Relaxed structures: P63/mmc Nb4AlC3(0001) on Pnna BiNbO4(010)

10 cells of Nb4AlC3(0001) on 3 of BiNbO4(010), with [1-100] along [100]; the film is strained by +4.6% and −4.7% in the plane and +0.4% along its normal. The learned potential PET-MAD placed the film on the substrate, for up to three pairs of terminations. DFT then relaxed up to 6 Å on each side of the interface, with the rest of the substrate held and the rest of the film rigid, and the same atoms of each slab alone.

The interface (10 Al, 24 Bi, 30 C, 64 Nb and 96 O atoms), relaxed in r2SCAN+rVV10:
224
Lattice="0 5.6805 0 -14.9394 0 0 0 0 48" pbc="T T F"
Bi -11.36 4.158 7.256
Bi -6.38 4.158 7.256
Bi -1.4 4.158 7.256
O -10.572 2.336 7.831
O -5.592 2.336 7.831
O -0.612 2.336 7.831
O -14.647 5.044 7.975
O -9.667 5.044 7.975
O -4.688 5.044 7.975
O -12.475 0.698 9.034
O -7.495 0.698 9.034
O -2.515 0.698 9.034
O -12.353 3.715 9.051
O -7.373 3.715 9.051
O -2.394 3.715 9.051
Nb -11.232 1.892 9.6
Nb -6.252 1.892 9.6
Nb -1.273 1.892 9.6
Nb -13.825 4.854 9.715
Nb -8.845 4.854 9.715
Nb -3.865 4.854 9.715
O -9.975 0.695 10.383
O -4.995 0.695 10.383
O -0.015 0.695 10.383
O -14.871 3.488 10.355
O -9.892 3.488 10.355
O -4.912 3.488 10.355
O -12.05 2.359 11.37
O -7.07 2.359 11.37
O -2.09 2.359 11.37
O -12.903 5.189 11.471
O -7.924 5.189 11.471
O -2.944 5.189 11.471
Bi -13.57 1.42 12.565
Bi -8.591 1.42 12.565
Bi -3.611 1.42 12.565
Bi -11.329 4.26 12.565
Bi -6.349 4.26 12.565
Bi -1.369 4.26 12.565
O -12.032 0.469 13.719
O -7.052 0.469 13.719
O -2.073 0.469 13.719
O -12.867 3.31 13.719
O -7.887 3.31 13.719
O -2.907 3.31 13.719
O -14.915 2.041 14.813
O -9.935 2.041 14.813
O -4.955 2.041 14.813
O -9.984 4.881 14.813
O -5.005 4.881 14.813
O -0.025 4.881 14.813
Nb -11.204 0.859 15.483
Nb -6.225 0.859 15.483
Nb -1.245 0.859 15.483
Nb -13.694 3.699 15.483
Nb -8.715 3.699 15.483
Nb -3.735 3.699 15.483
O -12.474 2.041 16.153
O -7.495 2.041 16.153
O -2.515 2.041 16.153
O -12.425 4.881 16.153
O -7.445 4.881 16.153
O -2.465 4.881 16.153
O -10.377 0.469 17.247
O -5.397 0.469 17.247
O -0.417 0.469 17.247
O -14.522 3.31 17.247
O -9.542 3.31 17.247
O -4.563 3.31 17.247
Bi -13.818 1.42 18.401
Bi -8.839 1.42 18.401
Bi -3.859 1.42 18.401
Bi -11.081 4.26 18.401
Bi -6.101 4.26 18.401
Bi -1.121 4.26 18.401
O -10.377 2.371 19.555
O -5.397 2.371 19.555
O -0.417 2.371 19.555
O -14.522 5.211 19.555
O -9.542 5.211 19.555
O -4.563 5.211 19.555
O -12.474 0.799 20.649
O -7.495 0.799 20.649
O -2.515 0.799 20.649
O -12.425 3.639 20.649
O -7.445 3.639 20.649
O -2.465 3.639 20.649
Nb -11.204 1.981 21.319
Nb -6.225 1.981 21.319
Nb -1.245 1.981 21.319
Nb -13.694 4.821 21.319
Nb -8.715 4.821 21.319
Nb -3.735 4.821 21.319
O -14.915 0.799 21.989
O -9.935 0.799 21.989
O -4.955 0.799 21.989
O -9.984 3.639 21.989
O -5.005 3.639 21.989
O -0.025 3.639 21.989
O -12.032 2.371 23.083
O -7.052 2.371 23.083
O -2.073 2.371 23.083
O -12.867 5.211 23.083
O -7.887 5.211 23.083
O -2.907 5.211 23.083
Bi -13.57 1.42 24.237
Bi -8.591 1.42 24.237
Bi -3.611 1.42 24.237
Bi -11.329 4.26 24.237
Bi -6.349 4.26 24.237
Bi -1.369 4.26 24.237
O -3.02 3.415 25.22
O -7.135 0.457 25.331
O -1.939 0.538 25.319
O -12.917 3.366 25.374
O -7.996 3.383 25.411
O -11.949 0.532 25.486
O -5.21 2.451 26.065
O -4.775 5.29 26.253
O -0.109 2.284 26.636
O -14.678 5.176 26.701
O -9.642 5.369 26.698
Nb -5.984 0.916 26.77
O -10.101 2.559 27.073
Nb -3.595 3.577 27.083
Nb -11.233 0.57 27.349
Nb -1.217 0.734 27.254
Nb -13.835 3.559 27.329
Nb -8.595 3.755 27.263
O -2.765 1.989 27.525
O -2.367 4.805 27.605
O -12.481 2.07 27.826
O -7.314 2.303 27.816
O -7.166 5.042 27.826
O -11.972 4.596 27.916
O -4.939 3.685 28.538
O -5.315 0.948 28.668
Al -11.069 3.01 28.727
O -0.884 0.769 29.074
Al -6.138 2.459 29.148
O -14.457 3.659 29.097
O -10.596 1.103 29.207
O -9.373 3.764 29.198
Al -5.976 5.032 29.166
Al -1.265 1.111 30.757
Al -14.934 3.646 30.833
Bi -13.403 0.746 30.925
Bi -3.795 0.146 31.043
Bi -7.615 0.82 31.045
Al -10.555 0.933 31.004
Al -9.332 3.803 31.02
Al -2.59 3.241 31.219
Al -12.01 3.592 31.185
Al -6.394 3.687 31.37
Nb -0.205 1.833 33.343
Nb -12.174 1.817 33.421
Nb -9.222 1.858 33.38
Nb -13.664 4.633 33.356
Nb -10.694 4.681 33.401
Nb -1.725 4.673 33.374
Nb -6.224 1.797 33.465
Nb -3.217 1.782 33.46
Nb -4.714 4.613 33.476
Nb -7.737 4.663 33.456
C -13.685 0.848 34.586
C -4.729 0.829 34.625
C -10.689 0.871 34.617
C -7.726 0.88 34.625
C -1.71 0.88 34.591
C -12.19 3.711 34.611
C -9.224 3.699 34.624
C -6.234 3.675 34.647
C -3.209 3.7 34.622
C -0.234 3.702 34.572
Nb -7.718 2.74 35.919
Nb -4.715 2.722 35.922
Nb -13.69 2.753 35.897
Nb -10.704 2.754 35.909
Nb -1.724 2.755 35.897
Nb -12.195 5.585 35.903
Nb -9.204 5.601 35.91
Nb -6.213 5.585 35.924
Nb -3.223 5.582 35.919
Nb -0.239 5.587 35.876
C -12.191 1.766 37.248
C -9.203 1.766 37.248
C -6.215 1.766 37.248
C -3.227 1.766 37.248
C -0.239 1.766 37.248
C -13.685 4.606 37.248
C -10.697 4.606 37.248
C -7.709 4.606 37.248
C -4.721 4.606 37.248
C -1.733 4.606 37.248
Nb -13.685 0.786 38.544
Nb -10.697 0.786 38.544
Nb -7.709 0.786 38.544
Nb -4.721 0.786 38.544
Nb -1.733 0.786 38.544
Nb -12.191 3.626 38.544
Nb -9.203 3.626 38.544
Nb -6.215 3.626 38.544
Nb -3.227 3.626 38.544
Nb -0.239 3.626 38.544
C -13.685 2.675 39.92
C -10.697 2.675 39.92
C -7.709 2.675 39.92
C -4.721 2.675 39.92
C -1.733 2.675 39.92
C -12.191 5.515 39.92
C -9.203 5.515 39.92
C -6.215 5.515 39.92
C -3.227 5.515 39.92
C -0.239 5.515 39.92
Nb -12.189 1.706 41.038
Nb -9.201 1.706 41.038
Nb -6.214 1.706 41.038
Nb -3.226 1.706 41.038
Nb -0.238 1.706 41.038
Nb -13.683 4.546 41.038
Nb -10.695 4.546 41.038
Nb -7.707 4.546 41.038
Nb -4.72 4.546 41.038
Nb -1.732 4.546 41.038

The strained slab of P63/mmc Nb4AlC3(0001) alone (10 Al, 30 C and 40 Nb atoms), relaxed in r2SCAN+rVV10:
80
Lattice="0 5.6805 0 -14.9394 0 0 0 0 23.04" pbc="T T F"
Al -12.364 0.27 6.571
Al -9.375 0.27 6.571
Al -6.388 0.269 6.571
Al -3.4 0.269 6.571
Al -0.412 0.27 6.571
Al -13.858 3.108 6.571
Al -10.87 3.108 6.571
Al -7.882 3.108 6.571
Al -4.894 3.109 6.572
Al -1.906 3.108 6.571
Nb -12.364 2.108 8.819
Nb -9.376 2.108 8.819
Nb -6.388 2.108 8.819
Nb -3.4 2.108 8.819
Nb -0.412 2.108 8.819
Nb -13.858 4.949 8.818
Nb -10.87 4.949 8.818
Nb -7.882 4.949 8.818
Nb -4.894 4.949 8.819
Nb -1.906 4.949 8.818
C -13.858 1.146 10.014
C -10.87 1.146 10.014
C -7.882 1.146 10.014
C -4.894 1.146 10.014
C -1.906 1.146 10.014
C -12.364 3.987 10.013
C -9.376 3.987 10.013
C -6.388 3.986 10.013
C -3.4 3.986 10.013
C -0.412 3.986 10.013
Nb -12.364 0.186 11.313
Nb -9.376 0.186 11.313
Nb -6.388 0.186 11.313
Nb -3.4 0.186 11.313
Nb -0.413 0.186 11.313
Nb -13.858 3.027 11.313
Nb -10.87 3.027 11.313
Nb -7.882 3.026 11.313
Nb -4.894 3.026 11.313
Nb -1.906 3.027 11.313
C -12.364 2.052 12.652
C -9.376 2.052 12.652
C -6.388 2.052 12.652
C -3.4 2.052 12.652
C -0.412 2.052 12.652
C -13.858 4.892 12.652
C -10.87 4.892 12.652
C -7.882 4.892 12.652
C -4.894 4.892 12.652
C -1.906 4.892 12.652
Nb -13.858 1.072 13.949
Nb -10.87 1.072 13.949
Nb -7.882 1.072 13.949
Nb -4.895 1.072 13.949
Nb -1.907 1.072 13.949
Nb -12.364 3.912 13.949
Nb -9.376 3.912 13.949
Nb -6.388 3.912 13.949
Nb -3.401 3.912 13.949
Nb -0.413 3.912 13.949
C -12.364 0.12 15.324
C -9.376 0.12 15.324
C -6.388 0.12 15.324
C -3.4 0.12 15.324
C -0.413 0.12 15.324
C -13.858 2.961 15.324
C -10.87 2.961 15.324
C -7.882 2.961 15.324
C -4.894 2.961 15.324
C -1.906 2.961 15.324
Nb -12.363 1.992 16.442
Nb -9.375 1.992 16.442
Nb -6.387 1.992 16.442
Nb -3.399 1.992 16.442
Nb -0.411 1.992 16.442
Nb -13.857 4.832 16.442
Nb -10.869 4.832 16.442
Nb -7.881 4.832 16.442
Nb -4.893 4.832 16.442
Nb -1.905 4.832 16.442

The interface (10 Al, 24 Bi, 30 C, 64 Nb and 96 O atoms), relaxed in r2SCAN+rVV10:
224
Lattice="0 5.6805 0 -14.9394 0 0 0 0 48" pbc="T T F"
Bi -11.36 4.158 6.913
Bi -6.38 4.158 6.913
Bi -1.4 4.158 6.913
O -10.572 2.336 7.489
O -5.592 2.336 7.489
O -0.612 2.336 7.489
O -14.647 5.044 7.633
O -9.667 5.044 7.633
O -4.688 5.044 7.633
O -12.475 0.698 8.692
O -7.495 0.698 8.692
O -2.515 0.698 8.692
O -12.353 3.715 8.709
O -7.373 3.715 8.709
O -2.394 3.715 8.709
Nb -11.232 1.892 9.258
Nb -6.252 1.892 9.258
Nb -1.273 1.892 9.258
Nb -13.825 4.854 9.373
Nb -8.845 4.854 9.373
Nb -3.865 4.854 9.373
O -9.975 0.695 10.041
O -4.995 0.695 10.041
O -0.015 0.695 10.041
O -14.871 3.488 10.013
O -9.892 3.488 10.013
O -4.912 3.488 10.013
O -12.05 2.359 11.028
O -7.07 2.359 11.028
O -2.09 2.359 11.028
O -12.903 5.189 11.129
O -7.924 5.189 11.129
O -2.944 5.189 11.129
Bi -13.57 1.42 12.222
Bi -8.591 1.42 12.222
Bi -3.611 1.42 12.222
Bi -11.329 4.26 12.222
Bi -6.349 4.26 12.222
Bi -1.369 4.26 12.222
O -12.032 0.469 13.376
O -7.052 0.469 13.376
O -2.073 0.469 13.376
O -12.867 3.31 13.376
O -7.887 3.31 13.376
O -2.907 3.31 13.376
O -14.915 2.041 14.47
O -9.935 2.041 14.47
O -4.955 2.041 14.47
O -9.984 4.881 14.47
O -5.005 4.881 14.47
O -0.025 4.881 14.47
Nb -11.204 0.859 15.14
Nb -6.225 0.859 15.14
Nb -1.245 0.859 15.14
Nb -13.694 3.699 15.14
Nb -8.715 3.699 15.14
Nb -3.735 3.699 15.14
O -12.474 2.041 15.81
O -7.495 2.041 15.81
O -2.515 2.041 15.81
O -12.425 4.881 15.81
O -7.445 4.881 15.81
O -2.465 4.881 15.81
O -10.377 0.469 16.904
O -5.397 0.469 16.904
O -0.417 0.469 16.904
O -14.522 3.31 16.904
O -9.542 3.31 16.904
O -4.563 3.31 16.904
Bi -13.818 1.42 18.058
Bi -8.839 1.42 18.058
Bi -3.859 1.42 18.058
Bi -11.081 4.26 18.058
Bi -6.101 4.26 18.058
Bi -1.121 4.26 18.058
O -10.377 2.371 19.212
O -5.397 2.371 19.212
O -0.417 2.371 19.212
O -14.522 5.211 19.212
O -9.542 5.211 19.212
O -4.563 5.211 19.212
O -12.474 0.799 20.307
O -7.495 0.799 20.307
O -2.515 0.799 20.307
O -12.425 3.639 20.307
O -7.445 3.639 20.307
O -2.465 3.639 20.307
Nb -11.204 1.981 20.977
Nb -6.225 1.981 20.977
Nb -1.245 1.981 20.977
Nb -13.694 4.821 20.977
Nb -8.715 4.821 20.977
Nb -3.735 4.821 20.977
O -14.915 0.799 21.646
O -9.935 0.799 21.646
O -4.955 0.799 21.646
O -9.984 3.639 21.646
O -5.005 3.639 21.646
O -0.025 3.639 21.646
O -12.032 2.371 22.741
O -7.052 2.371 22.741
O -2.073 2.371 22.741
O -12.867 5.211 22.741
O -7.887 5.211 22.741
O -2.907 5.211 22.741
Bi -13.57 1.42 23.895
Bi -8.591 1.42 23.895
Bi -3.611 1.42 23.895
Bi -11.329 4.26 23.895
Bi -6.349 4.26 23.895
Bi -1.369 4.26 23.895
O -8 3.406 24.928
O -12.012 0.496 24.986
O -6.937 0.481 25.016
O -1.946 0.535 24.956
O -2.901 3.317 25.096
O -12.883 3.356 25.089
O -9.998 2.072 25.866
O -4.842 1.93 26.206
O -14.829 2.015 26.247
O -10.082 4.858 26.215
O -5.085 4.724 26.347
O -0.032 4.816 26.385
Nb -1.163 0.741 26.689
Nb -11.177 0.835 26.674
Nb -8.727 3.636 26.696
Nb -6.194 0.688 26.928
Nb -3.75 3.55 26.963
O -7.447 2.063 27.115
Nb -13.57 3.625 27.054
O -7.586 4.873 27.33
O -12.311 2.069 27.436
O -2.536 4.924 27.385
O -12.372 4.969 27.443
O -2.349 1.962 27.551
Bi -3.981 0.864 28.779
Bi -9.017 1.517 28.76
O -4.437 3.162 28.835
O -14.124 3.339 28.933
O -6.299 0.611 29.029
Bi -14.193 0.807 29.047
O -11.034 1.3 30.044
O -9.781 4.141 30.012
O -2.013 4.896 30.121
Nb -6.565 0.368 31.064
Nb -14.019 3.194 31.093
Nb -5.056 3.183 31.11
Nb -9.619 0.198 31.229
Nb -11.047 3.087 31.232
Nb -8.165 3.208 31.18
Nb -2.08 3.245 31.203
Nb -12.525 0.398 31.277
Nb -3.506 0.284 31.402
Nb -0.673 0.278 31.396
C -6.565 4.155 32.243
C -8.067 1.275 32.318
C -5.119 1.332 32.313
C -12.557 4.119 32.34
C -14.021 1.318 32.429
C -3.61 4.039 32.407
C -0.562 4.035 32.412
C -2.099 1.305 32.499
C -9.57 4.055 32.527
C -11.032 1.271 32.553
Nb -6.571 2.268 33.638
Nb -9.53 2.223 33.738
Nb -3.602 2.231 33.708
Nb -0.603 2.233 33.694
Nb -12.56 2.268 33.724
Nb -14.039 5.042 33.728
Nb -11.067 5.045 33.747
Nb -8.032 5.095 33.691
Nb -5.102 5.096 33.655
Nb -2.087 5.042 33.775
C -6.573 0.389 35.029
C -5.096 3.209 35.039
C -9.549 0.345 35.059
C -3.602 0.347 35.064
C -0.592 0.345 35.075
C -12.553 0.369 35.057
C -14.044 3.2 35.067
C -11.052 3.195 35.069
C -8.057 3.21 35.052
C -2.1 3.19 35.061
Nb -14.045 1.334 36.381
Nb -11.057 1.334 36.381
Nb -8.069 1.334 36.381
Nb -5.081 1.334 36.381
Nb -2.094 1.334 36.381
Nb -12.551 4.174 36.381
Nb -9.563 4.174 36.381
Nb -6.575 4.174 36.381
Nb -3.587 4.174 36.381
Nb -0.6 4.174 36.381
C -12.551 2.301 37.689
C -9.563 2.301 37.689
C -6.575 2.301 37.689
C -3.588 2.301 37.689
C -0.6 2.301 37.689
C -14.045 5.142 37.689
C -11.057 5.142 37.689
C -8.069 5.142 37.689
C -5.082 5.142 37.689
C -2.094 5.142 37.689
Nb -12.551 0.433 38.871
Nb -9.564 0.433 38.871
Nb -6.576 0.433 38.871
Nb -3.588 0.433 38.871
Nb -0.6 0.433 38.871
Nb -14.045 3.273 38.871
Nb -11.058 3.273 38.871
Nb -8.07 3.273 38.871
Nb -5.082 3.273 38.871
Nb -2.094 3.273 38.871
Al -14.04 1.409 41.087
Al -11.052 1.409 41.087
Al -8.064 1.409 41.087
Al -5.076 1.409 41.087
Al -2.088 1.409 41.087
Al -12.546 4.25 41.087
Al -9.558 4.25 41.087
Al -6.57 4.25 41.087
Al -3.582 4.25 41.087
Al -0.594 4.25 41.087

The strained slab of P63/mmc Nb4AlC3(0001) alone (10 Al, 30 C and 40 Nb atoms), relaxed in r2SCAN+rVV10:
80
Lattice="0 5.6805 0 -14.9394 0 0 0 0 23.04" pbc="T T F"
Nb -12.524 0.056 6.622
Nb -9.536 0.056 6.622
Nb -6.548 0.056 6.622
Nb -3.56 0.056 6.622
Nb -0.572 0.056 6.622
Nb -14.018 2.896 6.622
Nb -11.03 2.896 6.622
Nb -8.042 2.896 6.622
Nb -5.054 2.896 6.622
Nb -2.066 2.896 6.622
C -14.018 1.025 7.742
C -11.03 1.025 7.742
C -8.042 1.025 7.742
C -5.054 1.025 7.742
C -2.066 1.025 7.743
C -12.524 3.866 7.742
C -9.536 3.866 7.742
C -6.548 3.866 7.742
C -3.56 3.866 7.742
C -0.572 3.866 7.742
Nb -12.524 1.994 9.066
Nb -9.536 1.994 9.066
Nb -6.548 1.994 9.066
Nb -3.56 1.994 9.066
Nb -0.572 1.994 9.066
Nb -14.018 4.833 9.066
Nb -11.03 4.834 9.066
Nb -8.042 4.834 9.066
Nb -5.054 4.833 9.066
Nb -2.066 4.833 9.066
C -12.524 0.122 10.413
C -9.536 0.122 10.413
C -6.548 0.122 10.413
C -3.56 0.122 10.413
C -0.572 0.122 10.413
C -14.018 2.962 10.413
C -11.03 2.962 10.413
C -8.042 2.962 10.413
C -5.054 2.962 10.413
C -2.066 2.962 10.413
Nb -14.018 1.095 11.735
Nb -11.03 1.095 11.735
Nb -8.042 1.095 11.735
Nb -5.054 1.095 11.735
Nb -2.066 1.095 11.735
Nb -12.524 3.936 11.735
Nb -9.536 3.936 11.735
Nb -6.548 3.936 11.735
Nb -3.56 3.936 11.735
Nb -0.572 3.936 11.735
C -12.524 2.063 13.043
C -9.536 2.063 13.043
C -6.548 2.063 13.043
C -3.56 2.063 13.043
C -0.573 2.063 13.043
C -14.018 4.903 13.043
C -11.03 4.903 13.043
C -8.042 4.903 13.043
C -5.054 4.903 13.043
C -2.066 4.903 13.043
Nb -12.524 0.195 14.225
Nb -9.536 0.195 14.225
Nb -6.548 0.195 14.225
Nb -3.561 0.195 14.225
Nb -0.573 0.195 14.225
Nb -14.018 3.035 14.225
Nb -11.03 3.035 14.225
Nb -8.042 3.035 14.225
Nb -5.055 3.035 14.225
Nb -2.067 3.035 14.225
Al -14.012 1.171 16.441
Al -11.025 1.171 16.441
Al -8.037 1.171 16.441
Al -5.049 1.171 16.441
Al -2.061 1.171 16.441
Al -12.518 4.011 16.441
Al -9.531 4.011 16.441
Al -6.543 4.011 16.441
Al -3.555 4.011 16.441
Al -0.567 4.011 16.441
